Relaxed surfaces of CaBeMnP2 (P-3m1)

Miller indices refer to the conventional cell with roughly a = 3.9 Å, c = 13.5 Å. A slab's termination, or an adsorbate's site, needn't be the most stable one. Unless it was free, the lattice is the bulk crystal's, which may come from another functional.

A (0001) slab (8 Be, 8 Ca, 8 Mn and 16 P atoms), relaxed in r2SCAN:
40
Lattice="6.7553 0 0 0 7.7652 0 0 0 26.9043" pbc="T T F"
Be 4.526 0 7.771
Be 1.149 1.942 7.771
Be 4.526 3.882 7.771
Be 1.149 5.824 7.771
P 2.274 0 7.987
P 5.651 1.941 7.987
P 2.274 3.883 7.987
P 5.651 5.823 7.987
Ca 0.02 0.002 9.953
Ca 3.398 1.939 9.953
Ca 0.02 3.885 9.953
Ca 3.398 5.821 9.953
P 1.142 1.954 11.815
P 4.52 3.87 11.815
P 1.142 5.836 11.815
P 4.52 7.753 11.815
Mn 2.275 0.022 12.612
Mn 5.653 1.919 12.612
Mn 2.275 3.905 12.612
Mn 5.653 5.802 12.612
Mn 4.498 0.022 14.292
Mn 1.121 1.919 14.292
Mn 4.498 3.905 14.292
Mn 1.121 5.802 14.292
P 5.632 1.954 15.089
P 2.254 3.87 15.089
P 5.632 5.836 15.089
P 2.254 7.753 15.089
Ca 6.753 0.002 16.951
Ca 3.376 1.939 16.951
Ca 6.753 3.885 16.951
Ca 3.376 5.821 16.951
P 4.5 0 18.917
P 1.122 1.941 18.917
P 4.5 3.883 18.917
P 1.122 5.823 18.917
Be 2.247 0 19.133
Be 5.625 1.942 19.133
Be 2.247 3.882 19.133
Be 5.625 5.824 19.133

A (01-11) slab (32 Be, 32 Ca, 32 Mn and 64 P atoms), relaxed in r2SCAN:
160
Lattice="7.7652 0 0 0 27.7914 0 0 0 27.8428" pbc="T T F"
P 1.986 9.573 7.403
P 5.868 9.573 7.403
P 3.838 23.469 7.403
P 7.721 23.468 7.403
Mn 0.084 8.357 8.107
Mn 3.967 8.357 8.107
Ca 0.012 11.627 8.101
Ca 3.894 11.627 8.101
Mn 1.857 22.252 8.107
Mn 5.739 22.253 8.107
Ca 1.93 25.522 8.101
Ca 5.812 25.522 8.101
Be 3.879 1.771 8.999
Be 7.762 1.771 8.999
P 1.947 13.614 8.98
P 5.83 13.614 8.98
Be 1.945 15.666 8.999
Be 5.827 15.667 8.999
P 3.877 27.509 8.98
P 7.759 27.509 8.98
P 1.938 2.725 9.365
P 5.821 2.725 9.365
P 0.003 16.62 9.365
P 3.886 16.62 9.365
Ca 3.88 4.75 9.844
Ca 7.762 4.75 9.844
Mn 1.919 9.367 9.801
Mn 5.801 9.367 9.801
Ca 1.944 18.645 9.844
Ca 5.827 18.645 9.844
Mn 0.023 23.263 9.801
Mn 3.905 23.263 9.801
Be 1.937 0.511 9.95
Be 5.82 0.511 9.95
Be 0.004 14.407 9.95
Be 3.886 14.407 9.95
P 1.937 6.889 10.151
P 5.82 6.889 10.151
P 0.004 20.785 10.151
P 3.887 20.785 10.151
P 3.865 10.317 10.779
P 7.748 10.317 10.779
P 1.959 24.213 10.779
P 5.841 24.213 10.779
Mn 0.028 7.872 11.243
Mn 3.911 7.872 11.243
Mn 1.913 21.768 11.243
Mn 5.795 21.768 11.243
Ca 1.939 12.383 11.532
Ca 5.822 12.383 11.532
Ca 0.002 26.279 11.532
Ca 3.885 26.278 11.532
Be 1.938 2.672 11.636
Be 5.821 2.672 11.636
Be 0.003 16.568 11.636
Be 3.886 16.568 11.636
P 1.939 0.523 12.215
P 5.821 0.523 12.215
P 0.002 14.419 12.215
P 3.885 14.419 12.215
P 3.879 3.553 12.492
P 7.762 3.553 12.492
P 1.945 17.449 12.492
P 5.827 17.449 12.492
Ca 1.937 5.636 13.021
Ca 5.82 5.636 13.021
Ca 0.004 19.532 13.021
Ca 3.887 19.531 13.021
Be 3.88 1.384 13.093
Be 7.762 1.384 13.093
Be 1.944 15.279 13.093
Be 5.827 15.279 13.093
Mn 0.027 10.085 13.158
Mn 3.909 10.085 13.158
Mn 1.914 23.981 13.158
Mn 5.797 23.981 13.158
P 3.872 7.695 13.667
P 7.755 7.695 13.667
P 1.952 21.591 13.667
P 5.835 21.591 13.667
P 1.952 11.1 14.176
P 5.835 11.1 14.176
P 3.872 24.995 14.176
P 7.755 24.995 14.176
Mn 1.914 8.709 14.685
Mn 5.797 8.709 14.685
Mn 0.027 22.605 14.685
Mn 3.909 22.605 14.685
Be 3.88 3.515 14.75
Be 7.762 3.515 14.75
Ca 0.004 13.159 14.822
Ca 3.887 13.159 14.822
Be 1.944 17.411 14.75
Be 5.827 17.411 14.75
Ca 1.937 27.055 14.822
Ca 5.82 27.054 14.822
P 3.879 1.346 15.35
P 7.762 1.346 15.35
P 1.945 15.241 15.35
P 5.827 15.241 15.35
P 1.939 4.376 15.628
P 5.821 4.376 15.628
P 0.002 18.272 15.628
P 3.885 18.272 15.628
Be 1.938 2.227 16.206
Be 5.821 2.227 16.206
Be 0.003 16.122 16.206
Be 3.886 16.122 16.206
Ca 0.002 6.412 16.311
Ca 3.885 6.412 16.311
Ca 1.939 20.308 16.311
Ca 5.822 20.308 16.311
Mn 1.913 10.922 16.6
Mn 5.795 10.922 16.6
Mn 0.029 24.818 16.6
Mn 3.911 24.818 16.6
P 1.959 8.478 17.064
P 5.842 8.478 17.064
P 3.865 22.373 17.064
P 7.748 22.373 17.064
P 0.004 11.905 17.692
P 3.887 11.906 17.692
P 1.937 25.801 17.692
P 5.82 25.801 17.692
Be 1.937 4.388 17.893
Be 5.82 4.388 17.893
Be 0.004 18.283 17.893
Be 3.887 18.283 17.893
Ca 3.88 0.149 17.998
Ca 7.762 0.149 17.998
Mn 0.023 9.427 18.041
Mn 3.905 9.427 18.041
Ca 1.944 14.045 17.998
Ca 5.827 14.045 17.998
Mn 1.919 23.323 18.041
Mn 5.801 23.323 18.041
P 1.938 2.174 18.478
P 5.821 2.174 18.478
P 0.003 16.07 18.478
P 3.886 16.07 18.478
Be 3.879 3.128 18.844
Be 7.762 3.128 18.844
Be 1.945 17.024 18.844
Be 5.827 17.024 18.844
P 3.877 5.181 18.863
P 7.759 5.181 18.863
P 1.947 19.077 18.863
P 5.83 19.077 18.863
Ca 1.93 7.168 19.742
Ca 5.812 7.168 19.742
Mn 1.857 10.438 19.736
Mn 5.74 10.438 19.736
Ca 0.011 21.064 19.742
Ca 3.894 21.064 19.742
Mn 0.085 24.333 19.736
Mn 3.967 24.334 19.736
P 3.838 9.222 20.44
P 7.721 9.222 20.44
P 1.986 23.117 20.44
P 5.868 23.118 20.44

A (01-12) slab (16 Be, 16 Ca, 16 Mn and 32 P atoms), relaxed in r2SCAN:
80
Lattice="7.7652 0 0 0 15.0728 0 0 0 25.8699" pbc="T T F"
Mn 0.025 11.776 7.493
Mn 3.908 11.776 7.493
P 1.964 13.033 7.95
P 5.846 13.033 7.95
Be 1.939 4.272 8.288
Be 5.822 4.272 8.288
Ca 0.002 0.14 8.355
Ca 3.885 0.14 8.355
P 3.88 5.281 8.434
P 7.763 5.281 8.434
Ca 1.939 7.389 8.445
Ca 5.822 7.389 8.445
P 0 9.512 8.387
P 3.882 9.512 8.387
P 1.94 2.255 8.712
P 5.823 2.255 8.712
Mn 1.912 10.719 9.142
Mn 5.794 10.719 9.142
Be 3.88 3.26 9.49
Be 7.763 3.26 9.49
Mn 1.906 13.286 10.391
Mn 5.789 13.286 10.391
Be 3.88 5.742 10.664
Be 7.763 5.742 10.664
P 3.861 14.504 11.175
P 7.744 14.504 11.175
P 1.939 6.794 11.299
P 5.822 6.794 11.299
Ca 0 8.948 11.358
Ca 3.882 8.948 11.358
Ca 1.936 1.615 11.485
Ca 5.819 1.615 11.485
P 1.95 11.115 11.535
P 5.832 11.115 11.535
P 3.88 3.765 11.693
P 7.763 3.765 11.693
Mn 0.022 12.322 12.288
Mn 3.905 12.322 12.288
Be 1.939 4.812 12.357
Be 5.822 4.812 12.357
Be 1.939 7.264 13.512
Be 5.822 7.264 13.512
Mn 0.022 14.828 13.582
Mn 3.905 14.828 13.582
P 3.88 8.312 14.177
P 7.763 8.312 14.177
P 1.95 0.962 14.335
P 5.832 0.962 14.335
Ca 1.936 10.462 14.385
Ca 5.819 10.462 14.385
Ca 0 3.128 14.512
Ca 3.882 3.128 14.512
P 1.939 5.283 14.571
P 5.822 5.283 14.571
P 3.861 12.646 14.695
P 7.744 12.646 14.695
Be 3.88 6.335 15.206
Be 7.763 6.335 15.206
Mn 1.906 13.863 15.479
Mn 5.789 13.863 15.479
Be 3.88 8.816 16.38
Be 7.763 8.816 16.38
Mn 1.912 1.358 16.728
Mn 5.794 1.358 16.728
P 1.94 9.822 17.158
P 5.823 9.822 17.158
Ca 1.939 4.688 17.425
Ca 5.822 4.688 17.425
P 3.88 6.796 17.436
P 7.763 6.796 17.436
P 0 2.565 17.483
P 3.882 2.565 17.483
Ca 0.002 11.936 17.515
Ca 3.885 11.936 17.515
Be 1.939 7.805 17.582
Be 5.822 7.805 17.582
P 1.964 14.117 17.92
P 5.846 14.117 17.92
Mn 0.025 0.301 18.377
Mn 3.908 0.301 18.377

A (01-13) slab (32 Be, 32 Ca, 32 Mn and 64 P atoms), relaxed in r2SCAN:
160
Lattice="7.7652 0 0 0 33.7109 0 0 0 25.0596" pbc="T T F"
Mn 1.908 10.793 7.459
Mn 5.791 10.793 7.459
Mn 0.033 27.648 7.459
Mn 3.916 27.648 7.459
P 3.853 12.098 7.707
P 7.736 12.098 7.707
Ca 1.94 14.394 7.69
Ca 5.822 14.394 7.69
P 1.971 28.954 7.707
P 5.853 28.954 7.707
Ca 0.001 31.25 7.69
Ca 3.884 31.25 7.69
P 0.003 16.545 7.781
P 3.886 16.545 7.781
P 1.938 33.4 7.781
P 5.821 33.4 7.781
Be 3.88 0.473 8.419
Be 7.762 0.473 8.419
Be 1.944 17.329 8.419
Be 5.827 17.329 8.419
P 1.937 8.702 8.732
P 5.82 8.702 8.732
P 0.004 25.558 8.732
P 3.887 25.558 8.732
Ca 3.882 6.638 9.123
Ca 7.764 6.638 9.123
Ca 1.942 23.493 9.123
Ca 5.825 23.493 9.123
Mn 0.025 10.032 9.262
Mn 3.907 10.032 9.262
Mn 1.916 26.887 9.262
Mn 5.799 26.887 9.262
P 1.94 4.535 9.524
P 5.823 4.535 9.524
P 0.001 21.39 9.524
P 3.884 21.39 9.524
Be 3.881 3.537 9.562
Be 7.764 3.537 9.562
Be 1.943 20.393 9.562
Be 5.825 20.393 9.562
Mn 0.038 12.774 10.054
Mn 3.92 12.774 10.054
Mn 1.904 29.629 10.054
Mn 5.786 29.629 10.054
P 3.88 1.618 10.376
P 7.763 1.618 10.376
P 1.943 18.473 10.376
P 5.826 18.473 10.376
P 1.964 14.092 10.645
P 5.846 14.092 10.645
Ca 0.005 16.248 10.595
Ca 3.888 16.248 10.595
P 3.86 30.947 10.645
P 7.743 30.947 10.645
Ca 1.936 33.104 10.595
Ca 5.819 33.104 10.595
Be 1.94 2.731 10.936
Be 5.823 2.731 10.936
Be 0.001 19.586 10.936
Be 3.884 19.586 10.936
Be 1.941 5.387 11.633
Be 5.824 5.387 11.633
P 3.874 10.823 11.562
P 7.756 10.823 11.562
Be 0 22.243 11.633
Be 3.883 22.243 11.633
P 1.95 27.678 11.562
P 5.833 27.678 11.562
Ca 1.94 8.684 11.73
Ca 5.822 8.684 11.73
Ca 0.002 25.539 11.73
Ca 3.884 25.539 11.73
P 0 6.531 12.055
P 3.883 6.531 12.055
Mn 1.919 12.148 12.102
Mn 5.802 12.148 12.102
P 1.941 23.387 12.055
P 5.824 23.387 12.055
Mn 0.022 29.003 12.102
Mn 3.904 29.003 12.102
P 1.941 3.603 13.004
P 5.824 3.603 13.004
Mn 1.919 14.841 12.958
Mn 5.802 14.841 12.958
P 0 20.458 13.004
P 3.883 20.458 13.004
Mn 0.022 31.697 12.958
Mn 3.904 31.697 12.958
Ca 0.002 1.45 13.33
Ca 3.884 1.45 13.33
Ca 1.94 18.305 13.33
Ca 5.822 18.305 13.33
Be 0 4.747 13.427
Be 3.883 4.747 13.427
Be 1.941 21.602 13.427
Be 5.824 21.602 13.427
P 3.874 16.167 13.498
P 7.756 16.167 13.498
P 1.95 33.022 13.498
P 5.833 33.022 13.498
Be 0.001 7.403 14.123
Be 3.884 7.403 14.123
Be 1.94 24.258 14.123
Be 5.823 24.258 14.123
P 1.964 12.898 14.415
P 5.846 12.898 14.415
P 3.86 29.753 14.415
P 7.743 29.753 14.415
Ca 0.005 10.741 14.464
Ca 3.888 10.741 14.464
Ca 1.936 27.597 14.464
Ca 5.819 27.597 14.464
P 1.943 8.516 14.684
P 5.826 8.516 14.684
P 3.88 25.372 14.684
P 7.763 25.372 14.684
Mn 0.038 14.216 15.006
Mn 3.92 14.216 15.006
Mn 1.904 31.071 15.006
Mn 5.786 31.071 15.006
P 0.001 5.599 15.536
P 3.884 5.599 15.536
Be 1.943 6.597 15.497
Be 5.825 6.597 15.497
P 1.94 22.454 15.536
P 5.823 22.454 15.536
Be 3.881 23.452 15.497
Be 7.764 23.452 15.497
Mn 1.916 0.102 15.797
Mn 5.799 0.102 15.797
Mn 0.025 16.958 15.797
Mn 3.907 16.958 15.797
Ca 1.942 3.496 15.937
Ca 5.825 3.496 15.937
Ca 3.882 20.351 15.937
Ca 7.764 20.351 15.937
P 0.004 1.432 16.327
P 3.887 1.432 16.327
P 1.937 18.287 16.327
P 5.82 18.287 16.327
Be 1.944 9.661 16.641
Be 5.827 9.661 16.641
Be 3.88 26.516 16.641
Be 7.762 26.516 16.641
P 0.003 10.445 17.279
P 3.886 10.445 17.279
P 1.938 27.3 17.279
P 5.821 27.3 17.279
Ca 1.94 12.595 17.37
Ca 5.822 12.595 17.37
P 3.853 14.891 17.352
P 7.736 14.891 17.352
Ca 0.001 29.451 17.37
Ca 3.884 29.451 17.37
P 1.971 31.747 17.352
P 5.853 31.747 17.352
Mn 1.908 16.196 17.6
Mn 5.791 16.196 17.6
Mn 0.033 33.052 17.6
Mn 3.916 33.052 17.6
